Relaxed surfaces of Ba4Bi3O10 (I4/mmm)

Miller indices refer to the conventional cell with roughly a = 4.4 Å, c = 31.3 Å. A slab's termination, or an adsorbate's site, needn't be the most stable one. Unless it was free, the lattice is the bulk crystal's, which may come from another functional.

A (101) slab (16 Ba, 12 Bi and 40 O atoms), relaxed in RPBE with the first 24 atoms held:
68
Lattice="8.9357 0 0 -2.2339 15.8667 0 0 0 24.6467" pbc="T T F"
O 0 1.581 10.732
O 4.468 1.581 10.732
O 2.234 3.8 11.047
O 6.702 3.8 11.047
Bi 0 3.831 11.052
Bi 4.468 3.831 11.052
O 0 6.034 11.365
O 4.468 6.034 11.365
Ba 0 8.572 11.726
Ba 4.468 8.572 11.726
O 2.234 10.494 11.999
O 6.702 10.494 11.999
Ba 0 12.774 12.323
Ba 4.468 12.774 12.323
O 2.234 14.923 12.629
O 6.702 14.923 12.629
Ba 2.234 1.206 12.935
Ba 6.702 1.206 12.935
O 0 3.486 13.259
O 4.468 3.486 13.259
Ba 2.234 5.407 13.532
Ba 6.702 5.407 13.532
O 2.234 7.946 13.893
O 6.702 7.946 13.893
O -1.835 15.688 8.347
Ba -0.009 13.523 8.426
O 1.899 15.744 8.359
Ba 2.226 1.711 8.852
Ba 6.626 1.8 8.905
O -0.043 4.222 8.899
O 4.551 4.152 8.894
Ba 2.221 5.984 9.343
Ba 6.714 5.984 9.326
O 0 10.889 9.734
Bi 2.27 10.551 9.79
Bi 6.664 10.556 9.79
O 2.221 8.394 9.876
O 6.711 8.406 9.877
O 4.464 10.781 10.123
O 1.939 13.171 10.186
O 6.991 13.171 10.201
Bi 2.229 15.234 10.405
Bi 6.7 15.241 10.398
O 4.461 15.491 10.475
O 0.007 15.431 10.64
O 0.001 9.984 14.09
O 4.467 10.028 14.115
Bi 2.216 10.088 14.212
Bi 6.72 10.088 14.212
O 2.469 12.159 14.417
O 6.467 12.158 14.417
O 0.001 14.637 14.461
O -0.072 1.044 14.715
O 4.541 1.035 14.708
Bi 2.188 14.803 14.809
Bi 6.747 14.814 14.806
O 4.467 14.312 14.891
O 4.454 5.519 15.29
O 0.014 5.584 15.332
O 2.233 3.248 15.399
Bi 4.47 3.332 15.426
O 6.703 3.313 15.403
Bi -0.002 3.365 15.431
Ba 4.466 7.905 15.939
Ba 0.002 7.999 15.986
Ba 4.471 11.933 16.138
O 2.394 9.638 16.275
O 6.54 9.638 16.275

A (101) slab (16 Ba, 12 Bi and 40 O atoms), relaxed in RPBE with the first 41 atoms held:
68
Lattice="8.9357 0 0 -2.2339 15.8667 0 0 0 24.6467" pbc="T T F"
O -1.835 15.688 7.097
O 1.899 15.744 7.109
Ba -0.009 13.523 7.176
Ba 2.226 1.711 7.602
O -0.043 4.222 7.649
O 4.551 4.152 7.644
Ba 6.626 1.8 7.655
Ba 2.221 5.984 8.093
Ba 6.714 5.984 8.076
Bi 2.27 10.551 8.54
Bi 6.664 10.556 8.54
O 0 10.889 8.484
O 2.221 8.394 8.626
O 6.711 8.406 8.627
O 4.464 10.781 8.873
O 1.939 13.171 8.936
O 6.991 13.171 8.951
Bi 6.7 15.241 9.148
Bi 2.229 15.234 9.155
O 4.461 15.491 9.225
O 0.007 15.431 9.39
O 0 1.581 9.482
O 4.468 1.581 9.482
Bi 0 3.831 9.802
O 2.234 3.8 9.797
Bi 4.468 3.831 9.802
O 6.702 3.8 9.797
O 0 6.034 10.115
O 4.468 6.034 10.115
Ba 0 8.572 10.476
Ba 4.468 8.572 10.476
O 2.234 10.494 10.749
O 6.702 10.494 10.749
Ba 0 12.774 11.073
Ba 4.468 12.774 11.073
O 2.234 14.923 11.379
O 6.702 14.923 11.379
Ba 2.234 1.206 11.685
Ba 6.702 1.206 11.685
O 0 3.486 12.009
O 4.468 3.486 12.009
Ba 2.219 5.447 12.367
Ba 6.717 5.453 12.363
O 2.082 8.065 12.557
O 6.855 8.065 12.559
O 0 10.201 12.833
O 4.468 9.986 12.877
Bi 2.206 10.15 12.943
Bi 6.731 10.151 12.943
O 2.532 12.204 13.153
O 6.403 12.204 13.154
O 0.001 14.638 13.233
O -0.06 1.066 13.467
O 4.529 1.061 13.461
Bi 2.188 14.83 13.563
Bi 6.747 14.834 13.56
O 4.468 14.364 13.685
O 4.459 5.588 14.025
O 0.009 5.617 14.083
O 2.232 3.297 14.167
O 6.703 3.348 14.169
Bi -0.003 3.373 14.185
Bi 4.47 3.36 14.174
Ba 4.467 7.975 14.738
Ba 0.002 8.072 14.687
Ba 4.468 11.974 14.9
O 2.388 9.66 15.007
O 6.546 9.662 15.007

A (101) slab (16 Ba, 12 Bi and 40 O atoms), relaxed in RPBE with the first 41 atoms held:
68
Lattice="8.9357 0 0 -2.2339 15.8667 0 0 0 24.6467" pbc="T T F"
O 2.394 9.638 7.122
O 6.54 9.638 7.122
Ba 4.471 11.933 7.259
Ba 0.002 7.999 7.411
Ba 4.466 7.905 7.458
O 2.233 3.248 7.998
Bi 4.47 3.332 7.971
O 6.703 3.313 7.994
Bi -0.002 3.365 7.966
O 4.454 5.519 8.107
O 0.014 5.584 8.065
O 4.467 14.312 8.506
Bi 2.188 14.803 8.588
Bi 6.747 14.814 8.59
O -0.072 1.044 8.682
O 4.541 1.035 8.689
O 0.001 14.637 8.935
O 2.469 12.159 8.98
O 6.467 12.158 8.98
Bi 2.216 10.088 9.185
Bi 6.72 10.088 9.185
O 0.001 9.984 9.306
O 4.467 10.028 9.282
O 2.234 7.946 9.504
O 6.702 7.946 9.504
Ba 2.234 5.407 9.865
Ba 6.702 5.407 9.865
O 0 3.486 10.138
O 4.468 3.486 10.138
Ba 2.234 1.206 10.462
Ba 6.702 1.206 10.462
O 2.234 14.923 10.768
O 6.702 14.923 10.768
Ba 0 12.774 11.073
Ba 4.468 12.774 11.073
O 2.234 10.494 11.398
O 6.702 10.494 11.398
Ba 0 8.572 11.671
Ba 4.468 8.572 11.671
O 0 6.034 12.032
O 4.468 6.034 12.032
Bi 4.47 3.876 12.337
O 2.255 3.755 12.392
O 6.687 3.792 12.364
Bi -0.009 3.871 12.378
O 4.576 1.676 12.603
O -0.112 1.653 12.738
O 0.025 15.556 12.762
O 4.446 15.46 12.919
Bi 2.226 15.274 12.98
Bi 6.696 15.272 13.022
O 1.88 13.225 13.246
O 7.047 13.199 13.194
O 4.464 10.796 13.254
O 2.23 8.397 13.526
O 6.698 8.406 13.521
Bi 2.268 10.55 13.611
Bi 6.663 10.557 13.606
O -0.002 10.863 13.643
Ba 2.219 5.99 14.096
Ba 6.722 5.997 14.104
Ba 6.529 1.789 14.504
O 4.535 4.186 14.485
O -0.001 4.358 14.516
Ba 2.218 1.749 14.559
O 4.229 0.033 15.011
Ba -0.032 13.529 14.987
O -1.765 15.662 15.081

A (101) slab with O added as an adsorbate (16 Ba, 12 Bi and 41 O atoms), relaxed in RPBE with the first 41 atoms held:
69
Lattice="8.9357 0 0 -2.2339 15.8667 0 0 0 24.6467" pbc="T T F"
O 2.394 9.638 7.122
O 6.54 9.638 7.122
Ba 4.471 11.933 7.259
Ba 0.002 7.999 7.411
Ba 4.466 7.905 7.458
O 2.233 3.248 7.998
Bi 4.47 3.332 7.971
O 6.703 3.313 7.994
Bi -0.002 3.365 7.966
O 4.454 5.519 8.107
O 0.014 5.584 8.065
O 4.467 14.312 8.506
Bi 2.188 14.803 8.588
Bi 6.747 14.814 8.59
O -0.072 1.044 8.682
O 4.541 1.035 8.689
O 0.001 14.637 8.935
O 2.469 12.159 8.98
O 6.467 12.158 8.98
Bi 2.216 10.088 9.185
Bi 6.72 10.088 9.185
O 0.001 9.984 9.306
O 4.467 10.028 9.282
O 2.234 7.946 9.504
O 6.702 7.946 9.504
Ba 2.234 5.407 9.865
Ba 6.702 5.407 9.865
O 0 3.486 10.138
O 4.468 3.486 10.138
Ba 2.234 1.206 10.462
Ba 6.702 1.206 10.462
O 2.234 14.923 10.768
O 6.702 14.923 10.768
Ba 0 12.774 11.073
Ba 4.468 12.774 11.073
O 2.234 10.494 11.398
O 6.702 10.494 11.398
Ba 0 8.572 11.671
Ba 4.468 8.572 11.671
O 0 6.034 12.032
O 4.468 6.034 12.032
Bi -0.008 3.857 12.278
Bi 4.467 3.867 12.338
O 2.269 3.741 12.376
O 6.663 3.779 12.409
O 4.555 1.65 12.629
O 0.017 15.518 12.731
O -0.121 1.562 12.765
O 4.444 15.397 12.898
Bi 2.224 15.262 12.968
Bi 6.688 15.251 13.004
O 1.893 13.202 13.202
O 7.031 13.182 13.158
O 4.467 10.789 13.363
O 2.253 8.423 13.513
O 6.7 8.416 13.541
Bi 6.671 10.546 13.602
Bi 2.27 10.568 13.595
O -0.003 10.86 13.745
Ba 2.281 6.017 14.076
Ba 6.733 5.938 14.207
O 4.43 4.2 14.461
Ba 2.21 1.723 14.56
Ba 6.564 1.79 14.596
O 0.128 4.533 14.774
Ba -0.018 13.543 14.994
O 1.907 15.794 15.004
O -1.774 15.599 15.053
O 7.971 3.885 15.504

A (101) slab with O added as an adsorbate (16 Ba, 12 Bi and 41 O atoms), relaxed in RPBE with the first 41 atoms held:
69
Lattice="8.9357 0 0 -2.2339 15.8667 0 0 0 24.6467" pbc="T T F"
O -1.835 15.688 7.097
O 1.899 15.744 7.109
Ba -0.009 13.523 7.176
Ba 2.226 1.711 7.602
O -0.043 4.222 7.649
O 4.551 4.152 7.644
Ba 6.626 1.8 7.655
Ba 2.221 5.984 8.093
Ba 6.714 5.984 8.076
Bi 2.27 10.551 8.54
Bi 6.664 10.556 8.54
O 0 10.889 8.484
O 2.221 8.394 8.626
O 6.711 8.406 8.627
O 4.464 10.781 8.873
O 1.939 13.171 8.936
O 6.991 13.171 8.951
Bi 6.7 15.241 9.148
Bi 2.229 15.234 9.155
O 4.461 15.491 9.225
O 0.007 15.431 9.39
O 0 1.581 9.482
O 4.468 1.581 9.482
Bi 0 3.831 9.802
O 2.234 3.8 9.797
Bi 4.468 3.831 9.802
O 6.702 3.8 9.797
O 0 6.034 10.115
O 4.468 6.034 10.115
Ba 0 8.572 10.476
Ba 4.468 8.572 10.476
O 2.234 10.494 10.749
O 6.702 10.494 10.749
Ba 0 12.774 11.073
Ba 4.468 12.774 11.073
O 2.234 14.923 11.379
O 6.702 14.923 11.379
Ba 2.234 1.206 11.685
Ba 6.702 1.206 11.685
O 0 3.486 12.009
O 4.468 3.486 12.009
Ba 2.226 5.445 12.379
Ba 6.72 5.446 12.402
O 2.089 8.08 12.51
O 6.827 8.09 12.764
O -0.004 10.223 12.816
O 4.485 10.022 12.878
Bi 2.206 10.148 12.938
Bi 6.732 10.208 12.91
O 2.518 12.217 13.117
O 6.374 12.259 13.203
O -0.012 14.623 13.315
O 4.515 1.047 13.437
O -0.063 1.043 13.452
Bi 2.182 14.833 13.555
Bi 6.731 14.821 13.554
O 4.45 14.408 13.737
O 4.443 5.583 14.013
O 2.231 3.283 14.122
O 6.703 3.347 14.108
O 0.03 5.602 14.077
Bi 0.006 3.368 14.201
Bi 4.467 3.362 14.192
Ba 0.021 8.021 14.769
Ba 4.504 7.95 14.784
Ba 4.362 11.997 14.946
O 2.411 9.712 14.997
O 6.497 10.049 15.253
O 6.69 8.786 15.942

A (101) slab (16 Ba, 12 Bi and 40 O atoms), relaxed in RPBE with the first 41 atoms held:
68
Lattice="8.9357 0 0 -2.2339 15.8667 0 0 0 24.6467" pbc="T T F"
O 2.394 9.638 7.122
O 6.54 9.638 7.122
Ba 4.471 11.933 7.259
Ba 0.002 7.999 7.411
Ba 4.466 7.905 7.458
O 2.233 3.248 7.998
Bi 4.47 3.332 7.971
O 6.703 3.313 7.994
Bi -0.002 3.365 7.966
O 4.454 5.519 8.107
O 0.014 5.584 8.065
O 4.467 14.312 8.506
Bi 2.188 14.803 8.588
Bi 6.747 14.814 8.59
O -0.072 1.044 8.682
O 4.541 1.035 8.689
O 0.001 14.637 8.935
O 2.469 12.159 8.98
O 6.467 12.158 8.98
Bi 2.216 10.088 9.185
Bi 6.72 10.088 9.185
O 0.001 9.984 9.306
O 4.467 10.028 9.282
O 2.234 7.946 9.504
O 6.702 7.946 9.504
Ba 2.234 5.407 9.865
Ba 6.702 5.407 9.865
O 0 3.486 10.138
O 4.468 3.486 10.138
Ba 2.234 1.206 10.462
Ba 6.702 1.206 10.462
O 2.234 14.923 10.768
O 6.702 14.923 10.768
Ba 0 12.774 11.073
Ba 4.468 12.774 11.073
O 2.234 10.494 11.398
O 6.702 10.494 11.398
Ba 0 8.572 11.671
Ba 4.468 8.572 11.671
O 0 6.034 12.032
O 4.468 6.034 12.032
Bi 4.469 3.873 12.341
O 2.243 3.753 12.397
O 6.694 3.784 12.37
Bi -0.007 3.87 12.364
O -0.117 1.663 12.728
O 4.578 1.671 12.656
O 0.013 15.55 12.744
O 4.453 15.45 12.939
Bi 2.224 15.258 12.988
Bi 6.705 15.258 13.014
O 1.87 13.197 13.223
O 7.063 13.184 13.204
O 4.466 10.782 13.36
O 2.231 8.399 13.52
O 6.703 8.41 13.514
Bi 2.261 10.55 13.601
Bi 6.674 10.558 13.598
O -0.001 10.828 13.745
Ba 2.224 5.985 14.096
Ba 6.713 5.995 14.102
Ba 6.606 1.798 14.482
O 4.524 4.23 14.487
O -0.02 4.326 14.503
Ba 2.226 1.743 14.557
Ba -0.007 13.569 15.016
O 1.902 15.798 15.035
O -1.781 15.684 15.073

A (101) slab with CO added as an adsorbate (16 Ba, 12 Bi, 1 C and 41 O atoms), relaxed in RPBE with the first 41 atoms held:
70
Lattice="8.9357 0 0 -2.2339 15.8667 0 0 0 24.6467" pbc="T T F"
O 2.394 9.638 7.122
O 6.54 9.638 7.122
Ba 4.471 11.933 7.259
Ba 0.002 7.999 7.411
Ba 4.466 7.905 7.458
O 2.233 3.248 7.998
Bi 4.47 3.332 7.971
O 6.703 3.313 7.994
Bi -0.002 3.365 7.966
O 4.454 5.519 8.107
O 0.014 5.584 8.065
O 4.467 14.312 8.506
Bi 2.188 14.803 8.588
Bi 6.747 14.814 8.59
O -0.072 1.044 8.682
O 4.541 1.035 8.689
O 0.001 14.637 8.935
O 2.469 12.159 8.98
O 6.467 12.158 8.98
Bi 2.216 10.088 9.185
Bi 6.72 10.088 9.185
O 0.001 9.984 9.306
O 4.467 10.028 9.282
O 2.234 7.946 9.504
O 6.702 7.946 9.504
Ba 2.234 5.407 9.865
Ba 6.702 5.407 9.865
O 0 3.486 10.138
O 4.468 3.486 10.138
Ba 2.234 1.206 10.462
Ba 6.702 1.206 10.462
O 2.234 14.923 10.768
O 6.702 14.923 10.768
Ba 0 12.774 11.073
Ba 4.468 12.774 11.073
O 2.234 10.494 11.398
O 6.702 10.494 11.398
Ba 0 8.572 11.671
Ba 4.468 8.572 11.671
O 0 6.034 12.032
O 4.468 6.034 12.032
Bi -0.012 3.84 12.321
O 2.248 3.718 12.414
Bi 4.476 3.837 12.369
O 6.694 3.815 12.395
O -0.147 1.566 12.712
O 4.596 1.647 12.691
O 0.003 15.519 12.745
O 4.488 15.312 12.918
Bi 2.219 15.209 12.98
Bi 6.71 15.219 12.972
O 7.081 13.147 13.14
O 1.83 13.15 13.221
O 4.461 10.872 13.283
O 2.313 8.435 13.488
O 6.608 8.44 13.488
Bi 2.275 10.592 13.593
Bi 6.649 10.594 13.589
O -0.009 10.802 13.728
Ba 2.343 6.085 14.037
Ba 6.562 6.097 14.054
O 4.466 4.325 14.482
Ba 6.595 1.505 14.617
Ba 2.241 1.632 14.59
Ba -0.041 13.467 15.004
O -1.826 15.565 15.033
O 1.954 15.76 15.057
C -0.039 4.164 15.166
O 0.024 5.358 15.574
O -0.238 3.103 15.802

A (101) slab with CO added as an adsorbate (16 Ba, 12 Bi, 1 C and 41 O atoms), relaxed in RPBE with the first 41 atoms held:
70
Lattice="8.9357 0 0 -2.2339 15.8667 0 0 0 24.6467" pbc="T T F"
O 2.394 9.638 7.122
O 6.54 9.638 7.122
Ba 4.471 11.933 7.259
Ba 0.002 7.999 7.411
Ba 4.466 7.905 7.458
O 2.233 3.248 7.998
Bi 4.47 3.332 7.971
O 6.703 3.313 7.994
Bi -0.002 3.365 7.966
O 4.454 5.519 8.107
O 0.014 5.584 8.065
O 4.467 14.312 8.506
Bi 2.188 14.803 8.588
Bi 6.747 14.814 8.59
O -0.072 1.044 8.682
O 4.541 1.035 8.689
O 0.001 14.637 8.935
O 2.469 12.159 8.98
O 6.467 12.158 8.98
Bi 2.216 10.088 9.185
Bi 6.72 10.088 9.185
O 0.001 9.984 9.306
O 4.467 10.028 9.282
O 2.234 7.946 9.504
O 6.702 7.946 9.504
Ba 2.234 5.407 9.865
Ba 6.702 5.407 9.865
O 0 3.486 10.138
O 4.468 3.486 10.138
Ba 2.234 1.206 10.462
Ba 6.702 1.206 10.462
O 2.234 14.923 10.768
O 6.702 14.923 10.768
Ba 0 12.774 11.073
Ba 4.468 12.774 11.073
O 2.234 10.494 11.398
O 6.702 10.494 11.398
Ba 0 8.572 11.671
Ba 4.468 8.572 11.671
O 0 6.034 12.032
O 4.468 6.034 12.032
Bi -0.022 3.819 12.253
Bi 4.496 3.814 12.348
O 6.659 3.961 12.279
O 2.295 3.788 12.385
O 4.555 1.747 12.737
O -0.013 15.542 12.844
O -0.065 1.521 12.865
Bi 6.737 15.209 12.912
Bi 2.238 15.082 13.013
O 4.564 15.184 13.051
O 1.778 13.018 13.245
O 4.465 10.874 13.308
O -1.766 13.169 13.296
O 2.35 8.397 13.458
O 6.566 8.419 13.511
Bi 2.263 10.596 13.587
Bi 6.661 10.585 13.592
O -0.013 10.616 13.729
Ba 2.389 6.083 13.935
Ba 6.511 6.075 13.969
Ba 2.441 1.688 14.548
O 4.445 4.375 14.456
Ba 6.496 1.064 15.059
Ba 0.028 13.494 15.247
O 1.936 15.755 15.161
O -1.753 15.791 15.399
C 6.662 15.33 16.59
O 7.864 0.081 17.04
O -1.695 14.339 17.139

A (101) slab with CO added as an adsorbate (16 Ba, 12 Bi, 1 C and 41 O atoms), relaxed in RPBE with the first 41 atoms held:
70
Lattice="8.9357 0 0 -2.2339 15.8667 0 0 0 24.6467" pbc="T T F"
O 2.394 9.638 7.122
O 6.54 9.638 7.122
Ba 4.471 11.933 7.259
Ba 0.002 7.999 7.411
Ba 4.466 7.905 7.458
O 2.233 3.248 7.998
Bi 4.47 3.332 7.971
O 6.703 3.313 7.994
Bi -0.002 3.365 7.966
O 4.454 5.519 8.107
O 0.014 5.584 8.065
O 4.467 14.312 8.506
Bi 2.188 14.803 8.588
Bi 6.747 14.814 8.59
O -0.072 1.044 8.682
O 4.541 1.035 8.689
O 0.001 14.637 8.935
O 2.469 12.159 8.98
O 6.467 12.158 8.98
Bi 2.216 10.088 9.185
Bi 6.72 10.088 9.185
O 0.001 9.984 9.306
O 4.467 10.028 9.282
O 2.234 7.946 9.504
O 6.702 7.946 9.504
Ba 2.234 5.407 9.865
Ba 6.702 5.407 9.865
O 0 3.486 10.138
O 4.468 3.486 10.138
Ba 2.234 1.206 10.462
Ba 6.702 1.206 10.462
O 2.234 14.923 10.768
O 6.702 14.923 10.768
Ba 0 12.774 11.073
Ba 4.468 12.774 11.073
O 2.234 10.494 11.398
O 6.702 10.494 11.398
Ba 0 8.572 11.671
Ba 4.468 8.572 11.671
O 0 6.034 12.032
O 4.468 6.034 12.032
Bi -0.002 3.873 12.335
O 2.218 3.759 12.393
O 6.715 3.794 12.369
Bi 4.477 3.87 12.367
O -0.103 1.681 12.62
O 4.579 1.674 12.745
O -0.019 15.559 12.762
O 4.496 15.452 12.927
Bi 2.233 15.259 13.019
Bi 6.712 15.26 12.982
O 1.87 13.184 13.216
O 7.053 13.204 13.227
O 4.467 10.786 13.354
O 2.238 8.4 13.513
O 6.699 8.409 13.515
Bi 2.263 10.553 13.598
Bi 6.672 10.554 13.6
O 0 10.824 13.734
Ba 2.249 5.989 14.096
Ba 6.683 5.993 14.106
Ba 6.852 1.783 14.5
O -0.056 4.199 14.479
O 4.473 4.354 14.502
Ba 2.236 1.756 14.554
Ba 0.018 13.544 15.031
O -1.966 15.865 15.016
O 1.783 15.687 15.103
C 2.222 14.408 17.336
O 3.061 14.994 17.853

A (101) slab with CO added as an adsorbate (16 Ba, 12 Bi, 1 C and 41 O atoms), relaxed in RPBE with the first 41 atoms held:
70
Lattice="8.9357 0 0 -2.2339 15.8667 0 0 0 24.6467" pbc="T T F"
O -1.835 15.688 7.097
O 1.899 15.744 7.109
Ba -0.009 13.523 7.176
Ba 2.226 1.711 7.602
O -0.043 4.222 7.649
O 4.551 4.152 7.644
Ba 6.626 1.8 7.655
Ba 2.221 5.984 8.093
Ba 6.714 5.984 8.076
Bi 2.27 10.551 8.54
Bi 6.664 10.556 8.54
O 0 10.889 8.484
O 2.221 8.394 8.626
O 6.711 8.406 8.627
O 4.464 10.781 8.873
O 1.939 13.171 8.936
O 6.991 13.171 8.951
Bi 6.7 15.241 9.148
Bi 2.229 15.234 9.155
O 4.461 15.491 9.225
O 0.007 15.431 9.39
O 0 1.581 9.482
O 4.468 1.581 9.482
Bi 0 3.831 9.802
O 2.234 3.8 9.797
Bi 4.468 3.831 9.802
O 6.702 3.8 9.797
O 0 6.034 10.115
O 4.468 6.034 10.115
Ba 0 8.572 10.476
Ba 4.468 8.572 10.476
O 2.234 10.494 10.749
O 6.702 10.494 10.749
Ba 0 12.774 11.073
Ba 4.468 12.774 11.073
O 2.234 14.923 11.379
O 6.702 14.923 11.379
Ba 2.234 1.206 11.685
Ba 6.702 1.206 11.685
O 0 3.486 12.009
O 4.468 3.486 12.009
Ba 2.218 5.441 12.38
Ba 6.716 5.447 12.37
O 2.067 8.081 12.604
O 6.862 8.079 12.575
O 0.001 10.238 12.827
O 4.464 9.988 12.858
Bi 2.207 10.171 12.947
Bi 6.729 10.166 12.943
O 2.549 12.225 13.139
O 6.386 12.22 13.137
O 0.001 14.625 13.329
O 4.523 1.048 13.446
O -0.055 1.051 13.449
Bi 2.196 14.83 13.559
Bi 6.741 14.833 13.557
O 4.468 14.402 13.759
O 4.462 5.605 14.015
O 2.232 3.311 14.131
O 6.703 3.349 14.122
O 0.004 5.626 14.081
Bi -0.003 3.379 14.201
Bi 4.47 3.369 14.189
Ba 4.471 7.977 14.726
Ba -0.006 8.06 14.686
Ba 4.475 11.958 14.922
O 2.429 9.735 15.025
O 6.521 9.707 15.006
C 1.083 9.539 17.531
O 1.599 10.324 18.18

A (101) slab with CO added as an adsorbate (16 Ba, 12 Bi, 1 C and 41 O atoms), relaxed in RPBE with the first 41 atoms held:
70
Lattice="8.9357 0 0 -2.2339 15.8667 0 0 0 24.6467" pbc="T T F"
O -1.835 15.688 7.097
O 1.899 15.744 7.109
Ba -0.009 13.523 7.176
Ba 2.226 1.711 7.602
O -0.043 4.222 7.649
O 4.551 4.152 7.644
Ba 6.626 1.8 7.655
Ba 2.221 5.984 8.093
Ba 6.714 5.984 8.076
Bi 2.27 10.551 8.54
Bi 6.664 10.556 8.54
O 0 10.889 8.484
O 2.221 8.394 8.626
O 6.711 8.406 8.627
O 4.464 10.781 8.873
O 1.939 13.171 8.936
O 6.991 13.171 8.951
Bi 6.7 15.241 9.148
Bi 2.229 15.234 9.155
O 4.461 15.491 9.225
O 0.007 15.431 9.39
O 0 1.581 9.482
O 4.468 1.581 9.482
Bi 0 3.831 9.802
O 2.234 3.8 9.797
Bi 4.468 3.831 9.802
O 6.702 3.8 9.797
O 0 6.034 10.115
O 4.468 6.034 10.115
Ba 0 8.572 10.476
Ba 4.468 8.572 10.476
O 2.234 10.494 10.749
O 6.702 10.494 10.749
Ba 0 12.774 11.073
Ba 4.468 12.774 11.073
O 2.234 14.923 11.379
O 6.702 14.923 11.379
Ba 2.234 1.206 11.685
Ba 6.702 1.206 11.685
O 0 3.486 12.009
O 4.468 3.486 12.009
Ba 2.381 5.567 12.164
Ba 6.733 5.56 12.266
O 6.609 8.096 12.441
O 2.407 8.094 12.551
O 0.013 9.984 12.939
Bi 6.697 10.134 12.936
Bi 2.223 10.189 12.907
O 4.473 10.232 12.858
O 2.399 12.256 13.087
O 0.002 14.684 13.061
O 6.557 12.227 13.176
O 0.02 1.046 13.514
O 4.402 1.112 13.498
O 4.486 14.374 13.467
Bi 6.769 14.674 13.549
Bi 2.149 14.849 13.583
O 6.705 3.279 13.882
O 4.693 5.608 13.873
Bi -0.147 3.044 14.149
Bi 4.606 3.428 14.177
O 0.081 6.074 14.541
Ba 4.322 7.924 14.747
O 1.866 4.706 14.751
Ba 4.408 12.03 14.84
O 6.493 9.716 15.022
O 2.413 9.908 15.016
C 1.254 5.814 15.09
Ba 0.07 8.716 15.315
O 1.8 6.668 15.894

A (101) slab (24 Ba, 18 Bi and 60 O atoms), relaxed in r2SCAN with the first 36 atoms held:
102
Lattice="8.7462 0 0 -2.1866 15.6086 0 0 0 28.79" pbc="T T F"
Ba 0 12.567 12.23
Ba 4.373 12.567 12.23
O 2.187 14.69 12.53
O 6.56 14.69 12.53
Ba 2.187 1.204 12.831
Ba 6.56 1.204 12.831
O 0 3.409 13.143
O 4.373 3.409 13.143
Ba 2.187 5.325 13.414
Ba 6.56 5.325 13.414
O 2.187 7.84 13.77
O 6.56 7.84 13.77
Bi 2.187 10.015 14.077
Bi 6.56 10.015 14.077
O 0 10.056 14.083
O 4.373 10.056 14.083
O 2.187 12.221 14.389
O 6.56 12.221 14.389
O 0 14.383 14.695
Bi 2.187 14.383 14.695
O 4.373 14.383 14.695
Bi 6.56 14.383 14.695
O 0 0.937 15.001
O 4.373 0.937 15.001
Bi 0 3.143 15.313
O 2.187 3.103 15.308
Bi 4.373 3.143 15.313
O 6.56 3.103 15.308
O 0 5.319 15.621
O 4.373 5.319 15.621
Ba 0 7.833 15.977
Ba 4.373 7.833 15.977
O 2.187 9.749 16.248
O 6.56 9.749 16.248
Ba 0 11.954 16.56
Ba 4.373 11.954 16.56
O 0.153 0.012 8.416
O 4.228 0.03 8.423
Ba -0.008 13.111 8.494
Ba 2.182 1.718 8.813
Ba 6.563 1.662 8.8
O -0.05 3.964 8.834
O 4.419 3.959 8.854
Ba 6.56 5.886 9.341
Ba 2.185 5.911 9.373
Bi 2.274 10.418 9.743
Bi 6.47 10.406 9.743
O -0.001 10.79 9.74
O 2.216 8.269 9.981
O 6.529 8.257 9.986
O 1.973 12.986 10.125
O 6.769 12.987 10.136
O 4.374 10.615 10.44
Bi 2.207 15.004 10.391
Bi 6.538 15.005 10.392
O 0.001 15.166 10.522
O 4.372 15.153 10.53
O -0.066 1.495 10.852
O 4.438 1.501 10.867
Bi -0.005 3.713 10.941
O 2.194 3.585 10.989
Bi 4.377 3.696 10.95
O 6.551 3.659 11.025
O 4.334 5.819 11.229
O 0.034 5.855 11.2
Ba 0 8.515 11.649
Ba 4.373 8.397 11.767
O 1.988 10.505 11.871
O 6.758 10.501 11.873
O 2.373 13.865 16.809
O 6.371 13.88 16.811
Ba 6.564 0.716 17.28
Ba 2.182 0.799 17.263
O 0.008 2.827 17.359
O 4.365 2.799 17.352
Ba 2.176 4.74 17.735
Ba 6.571 4.737 17.725
O 2.173 7.365 17.878
O 6.573 7.366 17.879
O 0 9.334 18.241
O 4.374 9.365 18.292
O -0.001 13.878 18.334
Bi 2.159 9.395 18.384
Bi 6.588 9.396 18.384
O 2.344 11.414 18.632
O 6.403 11.415 18.629
O -0.02 0.448 18.823
O 4.394 0.438 18.806
O 4.374 13.536 19
Bi 2.112 13.975 18.963
Bi 6.634 13.984 18.968
O 2.18 2.628 19.204
O 6.566 2.624 19.179
O 4.378 4.845 19.38
O -0.004 4.906 19.435
Bi -0.006 2.703 19.689
Bi 4.381 2.675 19.668
Ba 4.376 7.201 20.047
Ba -0.001 7.297 20.111
Ba 4.375 11.282 20.277
O 2.299 8.824 20.375
O 6.448 8.828 20.376

A (101) slab (12 Ba, 9 Bi and 30 O atoms), relaxed in r2SCAN with the first 20 atoms held:
51
Lattice="4.3731 0 0 -2.1866 15.6086 0 0 0 28.4836" pbc="T T F"
Bi 2.187 10.015 11.918
O 0 10.056 11.924
O 2.187 12.221 12.23
O 0 14.383 12.536
Bi 2.187 14.383 12.536
O 0 0.937 12.842
O 2.187 3.103 13.148
Bi 0 3.143 13.154
O 0 5.319 13.462
Ba 0 7.833 13.817
O 2.187 9.749 14.089
Ba 0 11.954 14.401
O 2.187 14.077 14.701
Ba 2.187 0.591 15.001
O 0 2.796 15.313
Ba 2.187 4.712 15.584
O 2.187 7.227 15.94
Bi 2.187 9.402 16.248
O 0 9.443 16.254
O 2.187 11.609 16.56
O 2.187 13.03 8.129
Bi 2.187 15.013 8.396
O 0 14.978 8.563
O 0 1.396 8.654
Bi 0 4.003 8.864
O 2.187 3.766 9.291
O 0 5.98 9.708
Ba 0 8.438 9.66
O 2.187 10.077 9.822
Ba 0 12.592 9.858
O 2.187 14.64 10.434
Ba 2.187 1.397 10.541
O 0 3.303 10.992
Ba 2.187 5.34 11.317
O 2.187 7.917 11.828
O 0 13.822 16.83
Bi 2.187 13.723 16.898
O 0 0.298 17.16
O 2.187 2.404 17.474
Bi 0 2.484 17.52
O 0 4.638 17.809
Ba 0 7.218 18.081
O 2.187 9.472 18.604
Ba 0 11.151 18.586
O 2.187 13.626 19.025
Ba 0 15.509 19.01
O 0 2.279 19.656
Ba 2.187 4.092 19.667
O 2.187 6.638 19.692
O 0 8.942 20.166
Bi 2.187 8.553 20.549
